Relaxed structures from a DFT study of the fcc Cu(111) / Mo-terminated W5Si3-type Mo5Si3(110) junction

They can include metastable forms and reference structures, such as a clean host or a free molecule. Learned potentials proposed many of the starting structures, and made any amorphous part.

The stack (Cu56Mo36Si20), relaxed in r2SCAN under constraints:
112
Lattice="4.9752 0 0 0 13.3863 0 0 0 35" pbc="T T F"
Cu 0 1.691 6.5
Cu 2.488 1.691 6.5
Cu 1.244 3.922 6.5
Cu 3.731 3.922 6.5
Cu 0 6.153 6.5
Cu 2.488 6.153 6.5
Cu 1.244 8.384 6.5
Cu 3.731 8.384 6.5
Cu 0 10.615 6.5
Cu 2.488 10.615 6.5
Cu 1.244 12.846 6.5
Cu 3.731 12.846 6.5
Cu 1.244 0.906 8.562
Cu 3.731 0.906 8.562
Cu 0 3.137 8.562
Cu 2.488 3.137 8.562
Cu 1.244 5.368 8.562
Cu 3.731 5.368 8.562
Cu 0 7.599 8.562
Cu 2.488 7.599 8.562
Cu 1.244 9.83 8.562
Cu 3.731 9.83 8.562
Cu 0 12.062 8.562
Cu 2.488 12.062 8.562
Cu 0.044 0.095 10.562
Cu 2.496 0.149 10.625
Cu 1.22 2.354 10.612
Cu 3.693 2.376 10.64
Cu 2.411 4.573 10.611
Cu 1.198 6.789 10.562
Cu 3.722 6.842 10.626
Cu 0.022 9.048 10.611
Cu 2.524 9.069 10.639
Cu 3.808 11.266 10.61
Cu 4.899 4.587 10.653
Cu 1.319 11.28 10.653
Cu 3.775 12.785 12.549
Cu 4.916 1.482 12.554
Cu 2.437 6.093 12.55
Cu 1.297 8.176 12.554
Cu 0.975 3.695 12.731
Cu 3.461 3.893 12.747
Cu 0.266 10.387 12.733
Cu 2.754 10.587 12.744
Cu 2.391 1.631 12.794
Cu 4.883 5.972 12.795
Cu 3.823 8.325 12.792
Cu 1.329 12.665 12.792
Cu 4.364 2.639 14.511
Cu 1.823 4.983 14.509
Cu 1.862 9.33 14.51
Cu 4.4 11.679 14.508
Cu 3.139 0.423 14.734
Cu 0.633 0.508 14.741
Cu 3.087 7.116 14.735
Cu 0.617 7.197 14.741
Mo 1.884 2.812 15.794
Mo 4.338 4.815 15.796
Mo 4.344 9.505 15.792
Mo 1.883 11.508 15.796
Si 1.884 0.467 16.692
Si 4.342 7.161 16.692
Mo 4.359 1.755 16.909
Mo 1.866 5.871 16.909
Mo 1.859 8.448 16.909
Mo 4.367 12.564 16.908
Si 0.625 3.814 17.763
Si 3.112 3.813 17.773
Si 0.625 10.507 17.764
Si 3.113 10.506 17.77
Mo 1.872 1.802 18.832
Mo 4.354 5.825 18.831
Mo 4.354 8.496 18.831
Mo 1.872 12.518 18.831
Si 4.36 0.468 19.048
Si 1.867 7.161 19.048
Mo 4.36 2.846 19.834
Mo 1.866 4.784 19.834
Mo 1.868 9.539 19.834
Mo 4.357 11.477 19.833
Si 1.873 2.717 21.243
Si 4.353 4.915 21.243
Si 4.356 9.41 21.243
Si 1.866 11.608 21.243
Mo 0.635 0.472 21.267
Mo 3.104 0.467 21.266
Mo 0.614 7.161 21.266
Mo 3.12 7.165 21.267
Mo 4.355 2.834 22.619
Mo 1.868 4.801 22.619
Mo 1.868 9.527 22.619
Mo 4.355 11.494 22.619
Si 4.355 0.471 23.525
Si 1.868 7.164 23.525
Mo 1.868 1.806 23.654
Mo 4.355 5.829 23.654
Mo 4.355 8.499 23.654
Mo 1.868 12.522 23.654
Si 0.624 3.817 24.663
Si 3.111 3.817 24.663
Si 0.624 10.51 24.663
Si 3.111 10.51 24.663
Mo 4.355 1.806 25.672
Mo 1.868 5.829 25.672
Mo 1.868 8.499 25.672
Mo 4.355 12.522 25.672
Si 1.868 0.471 25.801
Si 4.355 7.164 25.801
Mo 1.868 2.834 26.708
Mo 4.355 4.801 26.708
Mo 4.355 9.527 26.708
Mo 1.868 11.494 26.708

The stack (Cu57Mo36Si20), relaxed in r2SCAN under constraints:
113
Lattice="4.9752 0 0 0 13.3863 0 0 0 35" pbc="T T F"
Cu 0 1.691 6.5
Cu 2.488 1.691 6.5
Cu 1.244 3.922 6.5
Cu 3.731 3.922 6.5
Cu 0 6.153 6.5
Cu 2.488 6.153 6.5
Cu 1.244 8.384 6.5
Cu 3.731 8.384 6.5
Cu 0 10.615 6.5
Cu 2.488 10.615 6.5
Cu 1.244 12.846 6.5
Cu 3.731 12.846 6.5
Cu 1.244 0.906 8.562
Cu 3.731 0.906 8.562
Cu 0 3.137 8.562
Cu 2.488 3.137 8.562
Cu 1.244 5.368 8.562
Cu 3.731 5.368 8.562
Cu 0 7.599 8.562
Cu 2.488 7.599 8.562
Cu 1.244 9.83 8.562
Cu 3.731 9.83 8.562
Cu 0 12.062 8.562
Cu 2.488 12.062 8.562
Cu 0.003 0.166 10.559
Cu 2.501 0.17 10.56
Cu 3.751 2.363 10.62
Cu 1.275 6.784 10.65
Cu 2.509 9.003 10.622
Cu 4.961 9.002 10.575
Cu 1.185 11.267 10.578
Cu 3.671 11.268 10.56
Cu 1.269 2.392 10.662
Cu 0.037 4.596 10.69
Cu 2.516 4.58 10.667
Cu 3.766 6.806 10.709
Cu 3.77 12.741 12.53
Cu 1.278 12.813 12.497
Cu 1.171 8.308 12.605
Cu 4.788 10.398 12.556
Cu 2.327 10.458 12.598
Cu 0.059 1.588 12.698
Cu 2.521 1.566 12.741
Cu 3.794 3.735 12.694
Cu 2.543 5.995 12.76
Cu 1.308 3.826 12.888
Cu 0.086 6.064 12.85
Cu 3.67 8.196 13.008
Cu 0.213 11.845 14.365
Cu 2.509 11.975 14.413
Cu 1.588 7.255 14.649
Cu 3.892 0.644 14.673
Cu 3.817 5.066 14.67
Cu 0.242 9.392 14.805
Cu 0.126 2.848 14.871
Cu 2.641 2.841 14.87
Cu 2.704 9.54 14.895
Mo 1.384 5.162 16.027
Mo 3.965 7.202 16.011
Mo 1.39 0.422 16.135
Mo 3.905 11.987 16.381
Si 1.397 2.813 16.855
Si 3.979 9.556 16.864
Mo 3.892 1.557 17.133
Mo 3.888 4.134 17.103
Mo 1.451 8.286 17.077
Mo 1.43 10.876 17.057
Si 0.183 6.216 17.992
Si 2.671 6.216 17.965
Si 0.199 12.953 18.196
Si 2.626 12.958 18.186
Mo 1.415 4.195 19.038
Mo 3.919 8.255 19.042
Mo 1.409 1.61 19.103
Mo 3.909 10.872 19.092
Si 3.902 2.882 19.285
Si 1.429 9.579 19.251
Mo 3.904 5.255 20.044
Mo 1.429 7.205 20.037
Mo 1.422 11.923 20.15
Mo 3.9 0.533 20.17
Si 1.416 0.651 21.513
Mo 0.181 2.908 21.524
Mo 2.653 2.906 21.525
Si 1.418 5.15 21.474
Si 3.91 7.309 21.477
Mo 0.173 9.551 21.51
Mo 2.672 9.552 21.512
Si 3.908 11.804 21.516
Mo 3.906 0.519 22.877
Mo 3.906 5.246 22.877
Mo 1.418 7.212 22.877
Mo 1.418 11.939 22.877
Si 3.906 2.882 23.784
Si 1.418 9.576 23.784
Mo 1.418 1.547 23.912
Mo 1.418 4.218 23.912
Mo 3.906 8.24 23.912
Mo 3.906 10.911 23.912
Si 0.175 6.229 24.922
Si 2.662 6.229 24.922
Si 0.175 12.922 24.922
Si 2.662 12.922 24.922
Mo 3.906 1.547 25.931
Mo 3.906 4.218 25.931
Mo 1.418 8.24 25.931
Mo 1.418 10.911 25.931
Si 1.418 2.882 26.06
Si 3.906 9.576 26.06
Mo 1.418 0.519 26.966
Mo 1.418 5.246 26.966
Mo 3.906 7.212 26.966
Mo 3.906 11.939 26.966

The stack (Cu57Mo36Si20), relaxed in r2SCAN under constraints:
113
Lattice="4.9752 0 0 0 13.3863 0 0 0 35" pbc="T T F"
Cu 0 1.691 6.5
Cu 2.488 1.691 6.5
Cu 1.244 3.922 6.5
Cu 3.731 3.922 6.5
Cu 0 6.153 6.5
Cu 2.488 6.153 6.5
Cu 1.244 8.384 6.5
Cu 3.731 8.384 6.5
Cu 0 10.615 6.5
Cu 2.488 10.615 6.5
Cu 1.244 12.846 6.5
Cu 3.731 12.846 6.5
Cu 1.244 0.906 8.562
Cu 3.731 0.906 8.562
Cu 0 3.137 8.562
Cu 2.488 3.137 8.562
Cu 1.244 5.368 8.562
Cu 3.731 5.368 8.562
Cu 0 7.599 8.562
Cu 2.488 7.599 8.562
Cu 1.244 9.83 8.562
Cu 3.731 9.83 8.562
Cu 0 12.062 8.562
Cu 2.488 12.062 8.562
Cu 0.019 0.075 10.591
Cu 2.472 0.076 10.596
Cu 1.25 2.347 10.552
Cu 3.737 2.344 10.566
Cu 0.004 4.63 10.561
Cu 2.482 4.631 10.562
Cu 1.242 6.826 10.619
Cu 3.729 6.857 10.666
Cu 2.489 9.052 10.681
Cu 4.968 9.055 10.686
Cu 3.729 11.25 10.656
Cu 1.24 11.266 10.708
Cu 1.239 3.816 12.535
Cu 3.728 3.871 12.496
Cu 0.029 1.521 12.552
Cu 2.49 1.526 12.557
Cu 3.741 12.793 12.618
Cu 2.494 6.035 12.721
Cu 4.953 6.036 12.719
Cu 1.235 8.197 12.693
Cu 2.492 10.503 12.799
Cu 4.955 10.512 12.823
Cu 3.722 8.298 12.902
Cu 1.253 12.688 12.983
Cu 2.572 2.996 14.398
Cu 4.871 2.98 14.395
Cu 1.23 5.101 14.678
Cu 1.248 9.515 14.67
Cu 3.68 11.696 14.667
Cu 4.934 0.516 14.843
Cu 2.477 0.537 14.856
Cu 0.004 7.299 14.873
Cu 2.465 7.294 14.875
Mo 3.724 9.602 16.032
Mo 1.213 11.651 16.014
Mo 3.719 4.866 16.142
Mo 1.229 3.048 16.387
Si 1.216 0.618 16.863
Si 3.721 7.255 16.86
Mo 3.71 1.934 17.058
Mo 1.233 6.004 17.139
Mo 1.228 8.581 17.107
Mo 3.71 12.735 17.084
Si 2.468 10.664 17.977
Si 4.957 10.663 17.985
Si 2.502 4.015 18.197
Si 4.928 4.015 18.197
Mo 3.715 8.642 19.041
Mo 1.224 12.704 19.046
Mo 1.226 1.931 19.097
Mo 3.714 6.056 19.109
Si 3.712 0.64 19.257
Si 1.228 7.329 19.29
Mo 1.227 9.702 20.047
Mo 3.711 11.652 20.04
Mo 3.714 2.983 20.155
Mo 1.227 4.98 20.175
Mo 2.464 0.611 21.516
Mo 4.963 0.613 21.515
Si 1.227 2.865 21.52
Si 3.713 5.099 21.518
Mo 2.478 7.356 21.53
Mo 4.95 7.353 21.529
Si 3.715 9.597 21.478
Si 1.225 11.756 21.481
Mo 3.714 3 22.882
Mo 1.226 4.967 22.882
Mo 1.226 9.693 22.882
Mo 3.714 11.66 22.882
Si 3.714 0.637 23.788
Si 1.226 7.33 23.788
Mo 1.226 1.972 23.917
Mo 3.714 5.994 23.917
Mo 3.714 8.665 23.917
Mo 1.226 12.688 23.917
Si 2.47 3.983 24.926
Si 4.958 3.983 24.926
Si 2.47 10.676 24.926
Si 4.958 10.676 24.926
Mo 3.714 1.972 25.936
Mo 1.226 5.994 25.936
Mo 1.226 8.665 25.936
Mo 3.714 12.688 25.936
Si 1.226 0.637 26.064
Si 3.714 7.33 26.064
Mo 1.226 3 26.971
Mo 3.714 4.967 26.971
Mo 3.714 9.693 26.971
Mo 1.226 11.66 26.971

The stack (Cu55Mo36Si20), relaxed in r2SCAN under constraints:
111
Lattice="4.9752 0 0 0 13.3863 0 0 0 35" pbc="T T F"
Cu 0 1.691 6.5
Cu 2.488 1.691 6.5
Cu 1.244 3.922 6.5
Cu 3.731 3.922 6.5
Cu 0 6.153 6.5
Cu 2.488 6.153 6.5
Cu 1.244 8.384 6.5
Cu 3.731 8.384 6.5
Cu 0 10.615 6.5
Cu 2.488 10.615 6.5
Cu 1.244 12.846 6.5
Cu 3.731 12.846 6.5
Cu 1.244 0.906 8.562
Cu 3.731 0.906 8.562
Cu 0 3.137 8.562
Cu 2.488 3.137 8.562
Cu 1.244 5.368 8.562
Cu 3.731 5.368 8.562
Cu 0 7.599 8.562
Cu 2.488 7.599 8.562
Cu 1.244 9.83 8.562
Cu 3.731 9.83 8.562
Cu 0 12.062 8.562
Cu 2.488 12.062 8.562
Cu 4.944 0.148 10.607
Cu 2.499 0.152 10.592
Cu 3.811 2.355 10.622
Cu 2.557 4.53 10.63
Cu 1.243 6.836 10.611
Cu 3.766 6.756 10.556
Cu 4.931 9.042 10.593
Cu 2.432 9.079 10.624
Cu 1.148 11.281 10.601
Cu 3.646 11.287 10.635
Cu 1.32 2.37 10.681
Cu 0.092 4.568 10.669
Cu 2.481 6.027 12.513
Cu 3.624 8.133 12.514
Cu 1.245 12.845 12.515
Cu 2.739 1.6 12.736
Cu 3.969 3.709 12.721
Cu 1.109 8.319 12.739
Cu 4.678 10.36 12.699
Cu 2.185 10.61 12.72
Cu 0.239 1.639 12.757
Cu 0.078 5.925 12.798
Cu 3.694 12.656 12.751
Cu 1.482 3.777 13.092
Cu 3.124 9.36 14.443
Cu 0.555 11.715 14.427
Cu 3.201 5.049 14.473
Cu 1.794 0.525 14.644
Cu 4.317 0.551 14.681
Cu 1.916 7.157 14.654
Cu 4.379 7.252 14.678
Mo 0.656 4.788 15.63
Mo 3.069 2.849 15.652
Mo 0.638 9.52 15.702
Mo 3.071 11.544 15.699
Si 3.058 0.508 16.595
Si 0.653 7.148 16.597
Mo 0.602 1.829 16.74
Mo 3.115 5.91 16.833
Mo 3.11 8.483 16.824
Mo 0.604 12.614 16.793
Si 4.352 3.857 17.635
Si 1.859 3.856 17.654
Si 1.855 10.551 17.671
Si 4.345 10.552 17.656
Mo 3.101 1.858 18.713
Mo 0.622 5.856 18.739
Mo 0.618 8.537 18.718
Mo 3.097 12.563 18.726
Si 0.609 0.53 18.909
Si 3.109 7.199 18.956
Mo 0.614 2.891 19.717
Mo 3.108 4.819 19.731
Mo 3.106 9.582 19.726
Mo 0.612 11.528 19.723
Mo 1.866 0.514 21.145
Mo 4.34 0.512 21.147
Si 3.104 2.755 21.132
Si 0.618 4.953 21.137
Si 0.619 9.452 21.128
Si 3.103 11.652 21.134
Mo 1.853 7.202 21.161
Mo 4.361 7.204 21.162
Mo 0.618 2.874 22.508
Mo 3.106 4.841 22.508
Mo 3.106 9.568 22.508
Mo 0.618 11.534 22.508
Si 0.618 0.511 23.414
Si 3.106 7.204 23.414
Mo 3.106 1.847 23.543
Mo 0.618 5.869 23.543
Mo 0.618 8.54 23.543
Mo 3.106 12.562 23.543
Si 1.862 3.858 24.552
Si 4.35 3.858 24.552
Si 1.862 10.551 24.552
Si 4.35 10.551 24.552
Mo 0.618 1.847 25.562
Mo 3.106 5.869 25.562
Mo 3.106 8.54 25.562
Mo 0.618 12.562 25.562
Si 3.106 0.511 25.69
Si 0.618 7.204 25.69
Mo 3.106 2.874 26.597
Mo 0.618 4.841 26.597
Mo 0.618 9.568 26.597
Mo 3.106 11.534 26.597

The stack (Cu60Mo36Si20), relaxed in r2SCAN under constraints:
116
Lattice="4.9752 0 0 0 13.3863 0 0 0 35" pbc="T T F"
Cu 0 1.691 6.5
Cu 2.488 1.691 6.5
Cu 1.244 3.922 6.5
Cu 3.731 3.922 6.5
Cu 0 6.153 6.5
Cu 2.488 6.153 6.5
Cu 1.244 8.384 6.5
Cu 3.731 8.384 6.5
Cu 0 10.615 6.5
Cu 2.488 10.615 6.5
Cu 1.244 12.846 6.5
Cu 3.731 12.846 6.5
Cu 1.244 0.906 8.562
Cu 3.731 0.906 8.562
Cu 0 3.137 8.562
Cu 2.488 3.137 8.562
Cu 1.244 5.368 8.562
Cu 3.731 5.368 8.562
Cu 0 7.599 8.562
Cu 2.488 7.599 8.562
Cu 1.244 9.83 8.562
Cu 3.731 9.83 8.562
Cu 0 12.062 8.562
Cu 2.488 12.062 8.562
Cu 0.011 0.125 10.601
Cu 2.48 0.136 10.594
Cu 3.711 2.344 10.606
Cu 1.232 2.378 10.623
Cu 4.952 4.549 10.621
Cu 1.232 6.823 10.593
Cu 3.699 6.815 10.597
Cu 0 9.033 10.595
Cu 2.479 9.075 10.615
Cu 3.737 11.245 10.619
Cu 2.457 4.58 10.664
Cu 1.259 11.274 10.666
Cu 4.966 1.61 12.649
Cu 4.94 6.013 12.554
Cu 3.691 8.302 12.627
Cu 3.721 12.71 12.55
Cu 2.41 1.618 12.675
Cu 3.664 3.722 12.697
Cu 2.408 6.072 12.691
Cu 1.283 8.309 12.656
Cu 0.025 10.4 12.672
Cu 1.28 12.764 12.69
Cu 1.169 3.808 12.869
Cu 2.519 10.5 12.896
Cu 4.957 7.51 14.445
Cu 3.688 0.781 14.475
Cu 3.738 5.241 14.495
Cu 4.906 11.895 14.462
Cu 1.102 0.786 14.892
Cu 1.131 5.307 14.917
Cu 2.555 7.493 14.92
Cu 2.524 11.988 14.958
Cu 2.168 3.027 15.152
Cu 4.656 3.012 15.205
Cu 1.448 9.72 15.172
Cu 3.932 9.709 15.232
Mo 2.99 0.61 16.778
Mo 3.003 5.495 16.776
Mo 0.547 7.302 16.766
Mo 0.536 12.197 16.765
Si 3.181 3.052 17.311
Si 0.382 9.748 17.315
Mo 0.616 1.752 17.605
Mo 0.617 4.349 17.596
Mo 2.934 8.442 17.609
Mo 2.924 11.044 17.608
Si 1.772 6.398 18.727
Si 4.261 6.397 18.702
Si 1.766 13.088 18.729
Si 4.255 13.09 18.702
Mo 3.035 1.777 19.612
Mo 3.04 4.325 19.612
Mo 0.503 8.47 19.612
Mo 0.501 11.017 19.612
Si 0.55 3.051 19.8
Si 2.99 9.743 19.802
Mo 0.532 0.705 20.685
Mo 0.536 5.394 20.683
Mo 3.007 7.398 20.685
Mo 3.003 12.088 20.686
Si 3.014 0.804 22.056
Mo 4.258 3.048 22.076
Mo 1.78 3.051 22.074
Si 3.016 5.295 22.056
Si 0.52 7.497 22.055
Mo 1.755 9.741 22.075
Mo 4.253 9.743 22.077
Si 0.52 11.988 22.056
Mo 0.522 0.686 23.439
Mo 0.522 5.412 23.439
Mo 3.009 7.379 23.439
Mo 3.009 12.105 23.439
Si 0.522 3.049 24.346
Si 3.009 9.742 24.346
Mo 3.009 1.713 24.474
Mo 3.009 4.384 24.474
Mo 0.522 8.407 24.474
Mo 0.522 11.077 24.474
Si 1.765 6.395 25.483
Si 4.253 6.395 25.483
Si 1.765 13.088 25.483
Si 4.253 13.088 25.483
Mo 0.522 1.713 26.493
Mo 0.522 4.384 26.493
Mo 3.009 8.407 26.493
Mo 3.009 11.077 26.493
Si 3.009 3.049 26.621
Si 0.522 9.742 26.621
Mo 3.009 0.686 27.528
Mo 3.009 5.412 27.528
Mo 0.522 7.379 27.528
Mo 0.522 12.105 27.528

The stack (Cu58Mo36Si20), relaxed in r2SCAN under constraints:
114
Lattice="4.9752 0 0 0 13.3863 0 0 0 35" pbc="T T F"
Cu 0 1.691 6.5
Cu 2.488 1.691 6.5
Cu 1.244 3.922 6.5
Cu 3.731 3.922 6.5
Cu 0 6.153 6.5
Cu 2.488 6.153 6.5
Cu 1.244 8.384 6.5
Cu 3.731 8.384 6.5
Cu 0 10.615 6.5
Cu 2.488 10.615 6.5
Cu 1.244 12.846 6.5
Cu 3.731 12.846 6.5
Cu 1.244 0.906 8.562
Cu 3.731 0.906 8.562
Cu 0 3.137 8.562
Cu 2.488 3.137 8.562
Cu 1.244 5.368 8.562
Cu 3.731 5.368 8.562
Cu 0 7.599 8.562
Cu 2.488 7.599 8.562
Cu 1.244 9.83 8.562
Cu 3.731 9.83 8.562
Cu 0 12.062 8.562
Cu 2.488 12.062 8.562
Cu 3.744 2.42 10.545
Cu 1.24 11.206 10.548
Cu 2.501 0.157 10.555
Cu 4.971 0.156 10.558
Cu 1.253 2.422 10.594
Cu 2.512 8.993 10.63
Cu 4.965 8.992 10.625
Cu 3.727 11.27 10.595
Cu 0.022 4.614 10.707
Cu 2.493 4.609 10.704
Cu 1.258 6.797 10.686
Cu 3.745 6.808 10.736
Cu 1.256 12.645 12.425
Cu 2.554 1.684 12.534
Cu 4.95 1.677 12.547
Cu 2.488 10.43 12.628
Cu 4.941 10.426 12.619
Cu 3.741 12.766 12.596
Cu 3.757 3.812 12.73
Cu 1.244 8.314 12.697
Cu 2.507 6.046 12.855
Cu 0.041 6.063 12.874
Cu 1.268 3.849 12.96
Cu 3.735 8.228 13.052
Cu 1.285 0.771 14.202
Cu 0.126 11.89 14.488
Cu 2.449 11.899 14.51
Cu 3.781 0.642 14.788
Cu 3.78 5.05 14.771
Cu 1.347 7.183 14.773
Cu 0.041 2.837 14.974
Cu 2.558 2.837 14.96
Cu 0.093 9.408 14.951
Cu 2.552 9.433 14.976
Mo 1.309 5.085 16.183
Mo 3.815 7.145 16.173
Mo 1.315 0.272 16.485
Mo 3.804 11.932 16.552
Si 1.315 2.722 17
Si 3.818 9.495 17.001
Mo 3.798 4.042 17.231
Mo 1.323 8.214 17.228
Mo 1.319 10.786 17.223
Mo 3.803 1.463 17.352
Si 0.074 6.129 18.134
Si 2.564 6.13 18.129
Si 0.081 12.828 18.452
Si 2.557 12.828 18.452
Mo 1.32 4.094 19.195
Mo 3.81 8.162 19.2
Mo 1.318 1.524 19.298
Mo 3.811 10.747 19.286
Si 1.324 9.48 19.431
Si 3.809 2.799 19.461
Mo 3.808 5.164 20.201
Mo 1.323 7.107 20.195
Mo 3.809 0.452 20.387
Mo 1.322 11.81 20.375
Si 1.326 5.064 21.648
Si 1.325 0.565 21.709
Mo 0.089 2.826 21.708
Mo 2.561 2.823 21.708
Si 3.813 7.206 21.651
Mo 0.077 9.442 21.697
Mo 2.575 9.445 21.697
Si 3.813 11.699 21.708
Mo 3.817 0.425 23.065
Mo 3.817 5.151 23.065
Mo 1.329 7.118 23.065
Mo 1.329 11.845 23.065
Si 3.817 2.788 23.972
Si 1.329 9.481 23.972
Mo 1.329 1.453 24.1
Mo 1.329 4.123 24.1
Mo 3.817 8.146 24.1
Mo 3.817 10.817 24.1
Si 0.085 6.135 25.109
Si 2.573 6.135 25.109
Si 0.085 12.828 25.109
Si 2.573 12.828 25.109
Mo 3.817 1.453 26.119
Mo 3.817 4.123 26.119
Mo 1.329 8.146 26.119
Mo 1.329 10.817 26.119
Si 1.329 2.788 26.247
Si 3.817 9.481 26.247
Mo 1.329 0.425 27.154
Mo 1.329 5.151 27.154
Mo 3.817 7.118 27.154
Mo 3.817 11.845 27.154

The stack (Cu56Mo36Si20, net moment 6.3 μB), relaxed in r2SCAN under constraints:
112
Lattice="4.9752 0 0 0 13.3863 0 0 0 35" pbc="T T F"
Cu 0 1.691 6.5
Cu 2.488 1.691 6.5
Cu 1.244 3.922 6.5
Cu 3.731 3.922 6.5
Cu 0 6.153 6.5
Cu 2.488 6.153 6.5
Cu 1.244 8.384 6.5
Cu 3.731 8.384 6.5
Cu 0 10.615 6.5
Cu 2.488 10.615 6.5
Cu 1.244 12.846 6.5
Cu 3.731 12.846 6.5
Cu 1.244 0.906 8.562
Cu 3.731 0.906 8.562
Cu 0 3.137 8.562
Cu 2.488 3.137 8.562
Cu 1.244 5.368 8.562
Cu 3.731 5.368 8.562
Cu 0 7.599 8.562
Cu 2.488 7.599 8.562
Cu 1.244 9.83 8.562
Cu 3.731 9.83 8.562
Cu 0 12.062 8.562
Cu 2.488 12.062 8.562
Cu 0.044 0.095 10.563
Cu 2.495 0.149 10.625
Cu 1.22 2.354 10.611
Cu 3.693 2.376 10.64
Cu 2.41 4.573 10.611
Cu 1.198 6.788 10.563
Cu 3.722 6.842 10.626
Cu 0.022 9.047 10.611
Cu 2.524 9.069 10.639
Cu 3.808 11.266 10.61
Cu 4.898 4.587 10.653
Cu 1.319 11.28 10.652
Cu 4.914 1.482 12.554
Cu 2.438 6.092 12.551
Cu 1.298 8.176 12.554
Cu 3.773 12.785 12.55
Cu 0.975 3.695 12.729
Cu 3.46 3.892 12.746
Cu 0.265 10.387 12.731
Cu 2.753 10.587 12.744
Cu 2.389 1.63 12.794
Cu 4.884 5.972 12.794
Cu 3.823 8.325 12.793
Cu 1.327 12.665 12.791
Cu 4.365 2.641 14.512
Cu 1.82 4.982 14.509
Cu 1.86 9.332 14.511
Cu 4.401 11.677 14.508
Cu 3.139 0.423 14.735
Cu 0.633 0.508 14.741
Cu 3.085 7.116 14.736
Cu 0.615 7.198 14.742
Mo 1.882 2.811 15.797
Mo 4.337 4.817 15.799
Mo 4.345 9.504 15.795
Mo 1.883 11.509 15.798
Si 1.883 0.467 16.694
Si 4.341 7.161 16.694
Mo 4.358 1.755 16.91
Mo 1.864 5.871 16.909
Mo 1.859 8.448 16.909
Mo 4.367 12.565 16.908
Si 0.623 3.814 17.765
Si 3.11 3.813 17.774
Si 0.625 10.507 17.765
Si 3.113 10.506 17.772
Mo 1.869 1.802 18.835
Mo 4.352 5.826 18.834
Mo 4.354 8.496 18.834
Mo 1.872 12.519 18.834
Si 4.358 0.468 19.047
Si 1.865 7.161 19.047
Mo 4.357 2.845 19.835
Mo 1.866 4.785 19.834
Mo 1.866 9.538 19.835
Mo 4.358 11.478 19.834
Si 1.87 2.718 21.244
Si 4.354 4.915 21.244
Si 4.355 9.411 21.244
Si 1.867 11.608 21.244
Mo 0.634 0.471 21.266
Mo 3.104 0.468 21.266
Mo 0.614 7.162 21.266
Mo 3.119 7.164 21.266
Mo 4.355 2.834 22.619
Mo 1.868 4.801 22.619
Mo 1.868 9.527 22.619
Mo 4.355 11.494 22.619
Si 4.355 0.471 23.525
Si 1.868 7.164 23.525
Mo 1.868 1.806 23.654
Mo 4.355 5.829 23.654
Mo 4.355 8.499 23.654
Mo 1.868 12.522 23.654
Si 0.624 3.817 24.663
Si 3.111 3.817 24.663
Si 0.624 10.51 24.663
Si 3.111 10.51 24.663
Mo 4.355 1.806 25.672
Mo 1.868 5.829 25.672
Mo 1.868 8.499 25.672
Mo 4.355 12.522 25.672
Si 1.868 0.471 25.801
Si 4.355 7.164 25.801
Mo 1.868 2.834 26.708
Mo 4.355 4.801 26.708
Mo 4.355 9.527 26.708
Mo 1.868 11.494 26.708

One of the parted halves (Cu60), relaxed in r2SCAN with the first 24 atoms held:
60
Lattice="4.9752 0 0 0 13.3863 0 0 0 35" pbc="T T F"
Cu 0 1.691 6.5
Cu 2.488 1.691 6.5
Cu 1.244 3.922 6.5
Cu 3.731 3.922 6.5
Cu 0 6.153 6.5
Cu 2.488 6.153 6.5
Cu 1.244 8.384 6.5
Cu 3.731 8.384 6.5
Cu 0 10.615 6.5
Cu 2.488 10.615 6.5
Cu 1.244 12.846 6.5
Cu 3.731 12.846 6.5
Cu 1.244 0.906 8.562
Cu 3.731 0.906 8.562
Cu 0 3.137 8.562
Cu 2.488 3.137 8.562
Cu 1.244 5.368 8.562
Cu 3.731 5.368 8.562
Cu 0 7.599 8.562
Cu 2.488 7.599 8.562
Cu 1.244 9.83 8.562
Cu 3.731 9.83 8.562
Cu 0 12.062 8.562
Cu 2.488 12.062 8.562
Cu 2.486 0.125 10.615
Cu 4.972 0.126 10.615
Cu 1.242 2.356 10.615
Cu 3.73 2.355 10.616
Cu 2.486 4.587 10.615
Cu 4.974 4.588 10.615
Cu 1.241 6.818 10.616
Cu 3.729 6.817 10.616
Cu 2.485 9.049 10.616
Cu 4.973 9.049 10.616
Cu 1.242 11.28 10.615
Cu 3.729 11.281 10.615
Cu 2.484 1.575 12.671
Cu 4.972 1.575 12.671
Cu 1.239 3.806 12.67
Cu 3.727 3.807 12.67
Cu 2.482 6.037 12.67
Cu 4.97 6.037 12.67
Cu 1.239 8.269 12.67
Cu 3.727 8.268 12.67
Cu 2.483 10.499 12.67
Cu 4.971 10.499 12.67
Cu 1.24 12.731 12.67
Cu 3.728 12.731 12.67
Cu 1.238 0.783 14.706
Cu 3.726 0.784 14.707
Cu 2.481 3.015 14.706
Cu 4.968 3.015 14.706
Cu 1.237 5.246 14.706
Cu 3.725 5.246 14.707
Cu 2.483 7.478 14.706
Cu 4.971 7.478 14.706
Cu 1.24 9.709 14.707
Cu 3.728 9.708 14.706
Cu 2.484 11.94 14.706
Cu 4.972 11.939 14.706
